Relaxed surfaces of Lu3GdO6 (Ibca)

Miller indices refer to the conventional cell with roughly a = 10.5 Å, b = 10.5 Å, c = 10.5 Å. A slab's termination, or an adsorbate's site, needn't be the most stable one. Unless it was free, the lattice is the bulk crystal's, which may come from another functional.

A (110) slab (8 Gd, 24 Lu and 48 O atoms, net moment 56 μB), relaxed in r2SCAN with the first 33 atoms held:
80
Lattice="9.0679 0 0 -3.0431 8.542 0 0 0 28.9438" pbc="T T F"
O -0.506 2.273 11.649
Lu -1.506 4.26 11.733
Lu 1.506 8.531 11.733
O 6.561 6.247 11.817
Gd 1.714 1.989 11.968
O 4.046 2.186 11.974
O 6.75 0.121 12.07
Lu -1.301 7.313 13.327
O 6.498 3.168 13.41
O -0.436 5.189 13.455
O 4.001 5.491 13.475
Lu 7.768 1.335 13.585
Lu 1.712 5.606 13.585
O 2.041 3.442 13.715
O 0.836 7.723 13.696
O 0.853 0.754 13.761
Lu 4.332 3.34 13.844
O 3.922 8.511 15.1
Gd 7.372 4.394 15.202
O -2.293 6.657 15.196
O 3.733 1.846 15.354
Lu 1.525 2.122 15.438
Lu 4.537 6.393 15.438
O -0.682 2.398 15.522
O 2.3 6.13 15.679
Gd 1.703 8.393 15.674
O 5.153 4.275 15.775
Lu 7.786 0.904 17.032
O 2.197 3.49 17.115
O 1.01 0.802 17.161
O -0.829 5.063 17.18
Lu 4.35 2.909 17.29
Lu -1.705 7.18 17.29
O 0.902 4.195 7.757
Gd 4.278 0.197 7.899
O 3.776 2.345 7.861
O 6.563 5.924 8
O 2.443 6.847 8.081
Lu 1.545 2.21 8.197
Gd -1.236 4.12 8.26
Lu 4.562 6.462 8.252
O 2.228 0.04 8.427
O -0.605 1.904 8.405
Lu 1.72 5.263 9.474
O 4.011 5.126 9.739
O 5.211 7.775 9.723
O 5.197 0.803 9.763
Lu -1.696 7.171 9.793
Lu 4.367 2.94 9.871
O 2.086 3.1 10.032
O 6.505 3.333 10.019
O -0.446 5.338 9.992
Lu 7.376 1.255 10.123
O -0.703 8.389 11.389
O 2.007 6.342 11.477
Gd 4.334 6.552 11.552
O 5.051 7.27 17.445
O 0.441 7.586 17.416
O 5.615 1.081 17.458
Lu 1.294 5.489 17.499
O 8.093 2.095 18.847
O 5.414 4.112 18.828
Gd 1.373 2.27 18.914
O 2.488 6.547 19.075
Lu 4.526 0.026 19.242
O 3.567 1.987 19.202
Lu -1.48 4.27 19.188
O -1.989 6.481 19.371
O 0.707 4.402 19.508
Gd 4.717 6.265 19.508
Lu 4.896 3.057 20.631
O 5.708 1.001 20.686
O 0.993 1.2 20.821
Lu 7.766 1.362 20.834
Lu 1.714 5.648 20.798
O 0.426 7.369 20.894
O 3.633 4.777 21.046
Lu -1.709 7.739 21.044
O 7.003 3.425 21.097
O 5.2 7.73 21.076

A (100) slab (8 Gd, 24 Lu and 48 O atoms, net moment 56 μB), relaxed in r2SCAN:
80
Lattice="10.4529 0 0 0 10.473 0 0 0 25.8661" pbc="T T F"
Lu 5.733 2.45 7.914
Lu 9.946 8.023 7.914
Gd 7.84 5.237 8.083
Gd 2.613 0 8.236
O 4.009 1.727 8.652
O 1.217 8.746 8.652
O 9.084 3.713 8.917
O 6.595 6.76 8.917
O 6.769 1.183 9.01
O 8.91 9.29 9.01
O 6.286 3.98 9.125
O 1.807 4.319 9.09
O 3.42 6.154 9.09
O 9.393 6.493 9.125
O 1.392 1.069 9.533
O 3.835 9.404 9.533
Lu 2.665 2.744 10.243
Lu 0.075 4.827 10.212
Lu 5.151 5.646 10.212
Lu 2.561 7.729 10.243
Lu 5.272 0.327 10.385
Lu 7.959 2.573 10.351
Lu 7.72 7.9 10.351
Lu 10.408 10.146 10.385
O 4.216 3.99 11.331
O 1.01 6.483 11.331
O 9.366 1.257 11.361
O 6.313 9.216 11.361
O 3.738 1.229 11.616
O 1.488 9.244 11.616
O 1.273 3.577 11.732
O 8.9 4.049 11.673
O 6.779 6.424 11.673
O 3.954 6.896 11.732
O 6.523 1.618 11.803
O 9.156 8.855 11.803
Gd 2.613 5.237 12.591
Gd 7.84 0 12.737
Lu 4.933 2.655 12.911
Lu 0.293 7.818 12.911
Lu 10.16 2.655 12.955
Lu 5.52 7.818 12.955
Gd 2.613 0 13.13
Gd 7.84 5.237 13.275
O 1.297 1.618 14.064
O 6.499 3.577 14.134
O 9.18 6.896 14.134
O 3.93 8.855 14.064
O 3.674 4.049 14.193
O 1.553 6.424 14.193
O 8.965 1.229 14.25
O 6.715 9.244 14.25
O 4.14 1.257 14.505
O 9.443 3.99 14.535
O 6.237 6.483 14.535
O 1.087 9.216 14.505
Lu 0.045 0.327 15.481
Lu 2.733 2.573 15.515
Lu 2.493 7.9 15.515
Lu 5.181 10.146 15.481
Lu 7.892 2.744 15.623
Lu 7.788 7.729 15.623
Lu 5.302 4.827 15.654
Lu 10.378 5.646 15.654
O 6.618 1.069 16.333
O 9.061 9.404 16.333
O 1.06 3.98 16.741
O 4.167 6.493 16.741
O 7.033 4.319 16.776
O 8.646 6.154 16.776
O 1.543 1.183 16.856
O 3.857 3.713 16.949
O 1.369 6.76 16.949
O 3.684 9.29 16.856
O 9.236 1.727 17.214
O 6.444 8.746 17.214
Gd 7.84 0 17.63
Gd 2.613 5.237 17.784
Lu 0.507 2.45 17.952
Lu 4.72 8.023 17.952

A (101) slab (8 Gd, 24 Lu and 48 O atoms, net moment 56 μB), relaxed in r2SCAN with the first 33 atoms held:
80
Lattice="9.0679 0 0 3.0199 8.5502 0 0 0 28.92" pbc="T T F"
Lu 1.765 0.801 11.627
Lu 7.809 5.076 11.627
O 5.643 5.538 11.695
O 10.101 5.137 11.78
O 3.579 7.511 11.798
Gd 4.769 3.373 11.863
O 0.774 2.093 13.129
Lu 4.779 0.173 13.236
O 7.067 0.02 13.281
O 3.509 4.49 13.423
Lu 7.604 2.171 13.478
Lu 4.58 6.447 13.478
O 5.65 8.403 13.533
Lu 10.429 4.17 13.72
O 8.141 4.323 13.675
O 5.366 2.249 13.827
Gd 1.371 0.97 15.093
O 5.581 5.383 15.158
O 8.127 7.756 15.176
Lu 4.375 3.542 15.329
O 3.516 7.355 15.261
Lu 10.419 7.817 15.329
O 10.133 5.621 15.396
O 8.219 1.407 15.482
O 2.237 3.018 15.499
Gd 7.801 5.518 15.564
O 5.263 2.177 16.83
Lu 4.786 6.593 16.937
O 2.384 0.251 16.982
O 8.434 3.958 17.125
Lu 4.591 0.041 17.179
Lu 1.567 4.316 17.179
O 3.769 4.674 17.234
O 8.645 0.915 7.829
O 2.136 3.529 7.792
Gd 7.265 5.272 7.797
O 6.497 3.201 7.995
Lu 4.321 3.546 8.114
O 5.209 5.656 8.134
O 8.333 7.221 8.072
Gd 1.746 1.341 8.179
Lu 10.363 7.862 8.15
O 4.007 1.479 8.289
Lu 7.771 2.309 9.45
O 11.287 6.467 9.386
O 8.38 4.558 9.548
Lu 4.511 0.015 9.713
Lu 1.528 4.327 9.721
O 5.355 8.242 9.716
O 6.76 0.371 9.854
Lu 4.38 6.338 10.021
O 0.919 2.203 10.07
O 3.713 4.153 10.051
Gd 10.412 7.357 11.449
O 3.899 1.312 11.474
O 7.009 2.92 11.452
O 8.103 7.257 11.591
Lu 7.394 2.033 17.374
O 9.821 8.377 17.407
O 6.945 6.444 17.548
Gd 4.38 3.145 18.824
O 2.074 3.011 18.911
O 9.979 5.627 18.897
O 3.939 7.266 18.864
Lu 1.762 0.834 19.05
O 4.042 0.857 19.142
O 8.646 1.281 19.125
Lu 7.846 5.105 19.123
O 6.637 3.265 19.198
Gd 10.732 7.703 19.463
O 6.858 6.428 20.506
O 4.043 4.379 20.593
Lu 1.802 4.541 20.553
Lu 7.639 2.239 20.681
Lu 4.54 6.487 20.741
O 6.4 0.458 20.9
O 8.859 3.925 20.918
Lu 7.308 8.391 20.926
O 2.17 0.081 21.061
O 2.432 6.503 21.158

A (011) slab (8 Gd, 24 Lu and 48 O atoms, net moment 56 μB), relaxed in r2SCAN with the first 34 atoms held:
80
Lattice="9.0679 0 0 -3.0048 8.5556 0 0 0 28.8514" pbc="T T F"
O -0.416 2.263 11.564
Lu -1.479 4.261 11.672
Lu 1.552 8.539 11.672
O 6.525 6.26 11.779
Lu 1.75 1.973 11.93
O 6.765 0.049 11.953
O 4.042 2.136 11.954
O 6.518 3.233 13.337
O 4.074 5.508 13.348
Lu -1.273 7.328 13.279
O -0.478 5.182 13.434
Gd 7.778 1.323 13.521
Gd 1.742 5.601 13.521
O 2.082 3.368 13.608
O 0.93 0.767 13.705
O 0.881 7.77 13.695
Lu 4.37 3.329 13.763
Lu 7.384 4.407 15.113
O -2.29 6.623 15.088
O 3.906 8.501 15.09
O 3.782 1.777 15.263
Lu 1.545 2.118 15.371
Lu 4.576 6.396 15.371
O -0.693 2.459 15.478
Lu 1.769 8.385 15.629
O 5.246 4.292 15.652
O 2.375 6.169 15.653
Lu 7.788 0.907 16.979
O 2.16 3.469 17.036
O -0.796 5.022 17.047
O 1.008 0.869 17.134
Gd 4.38 2.913 17.22
Gd -1.657 7.191 17.22
O 0.563 7.61 17.307
O 0.89 4.194 7.728
O 3.781 2.275 7.758
Lu 4.285 0.2 7.925
O 6.533 5.729 7.952
O 2.424 6.889 7.984
Lu 1.554 2.207 8.132
Lu 4.55 6.439 8.153
O 2.279 0.029 8.308
O -0.601 1.927 8.33
Lu -1.168 4.093 8.312
Lu 1.732 5.278 9.407
O 5.17 7.746 9.629
O 5.22 0.764 9.696
O 3.991 5.202 9.712
Gd -1.673 7.176 9.716
Gd 4.394 2.959 9.806
Lu 7.416 1.234 10.046
O 2.057 3.064 10.018
O 6.604 3.318 9.957
O -0.405 5.283 9.962
O 2.062 6.392 11.367
O -0.674 8.457 11.365
Lu 4.346 6.564 11.458
O 5.629 1.002 17.406
Lu 1.35 5.487 17.445
O 5.057 7.266 17.426
O 8.136 2.12 18.763
Lu 1.37 2.268 18.8
O 5.436 4.191 18.791
O 2.586 6.533 19.04
Lu -1.439 4.257 19.096
Lu 4.532 0.025 19.179
O 3.512 2.003 19.169
O -1.98 6.419 19.328
O 0.773 4.336 19.416
Lu 4.769 6.26 19.437
O 5.671 1.028 20.643
O 1.061 1.142 20.613
Lu 4.916 3.099 20.563
Gd 7.795 1.354 20.84
Gd 1.77 5.61 20.842
O 0.451 7.395 20.792
Lu -1.672 7.704 20.942
O 7.015 3.486 21.028
O 3.799 4.86 21.016
O 5.239 7.658 20.981
